Relaxed crystal structures

Fe7Pt24 (Pm-3m), relaxed in r2SCAN:
{"group": "Pm-3m", "cell": {"a": 7.742}, "sites": [["Fe", "3d", 0.5, 0, 0], ["Fe", "3c", 0, 0.5, 0.5], ["Fe", "1b", 0.5, 0.5, 0.5], ["Pt", "12i", 0, 0.2489, 0.2489], ["Pt", "12j", 0.5, 0.2488, 0.2488]]}

V3FePt2 (P4/mmm), relaxed in r2SCAN:
{"group": "P4/mmm", "cell": {"a": 2.731, "c": 10.868}, "sites": [["Fe", "1a", 0, 0, 0], ["V", "2h", 0.5, 0.5, 0.1451], ["Pt", "2g", 0, 0, 0.3191], ["V", "1d", 0.5, 0.5, 0.5]]}

FeNi3Pt2 (Cmmm), relaxed in r2SCAN:
{"group": "Cmmm", "cell": {"a": 3.707, "b": 11.095, "c": 3.659}, "sites": [["Fe", "2a", 0, 0, 0], ["Pt", "4i", 0, 0.3402, 0], ["Ni", "4j", 0, 0.1637, 0.5], ["Ni", "2c", 0.5, 0, 0.5]]}

FeCo3Pt2 (Cmmm), relaxed in r2SCAN:
{"group": "Cmmm", "cell": {"a": 3.672, "b": 11.395, "c": 3.682}, "sites": [["Fe", "2a", 0, 0, 0], ["Pt", "4i", 0, 0.3379, 0], ["Co", "4j", 0, 0.1625, 0.5], ["Co", "2c", 0.5, 0, 0.5]]}

FeCo3Pt2 (P2/c), relaxed in r2SCAN:
{"group": "P2/c", "cell": {"a": 4.988, "b": 4.553, "c": 6.758, "beta": 96.93}, "sites": [["Fe", "2e", 0, 0.1988, 0.25], ["Pt", "4g", 0.32, 0.1664, 0.582], ["Co", "4g", 0.1706, 0.6594, 0.4144], ["Co", "2f", 0.5, 0.3409, 0.25]]}

FeCo2NiPt2 (Cmmm), relaxed in r2SCAN:
{"group": "Cmmm", "cell": {"a": 3.786, "b": 10.859, "c": 3.706}, "sites": [["Fe", "2a", 0, 0, 0], ["Pt", "4i", 0, 0.3387, 0], ["Co", "4j", 0, 0.1643, 0.5], ["Ni", "2c", 0.5, 0, 0.5]]}

FeCo3Pt2 (P4/mmm), relaxed in r2SCAN:
{"group": "P4/mmm", "cell": {"a": 2.762, "c": 9.967}, "sites": [["Fe", "1a", 0, 0, 0], ["Co", "2h", 0.5, 0.5, 0.143], ["Pt", "2g", 0, 0, 0.3198], ["Co", "1d", 0.5, 0.5, 0.5]]}
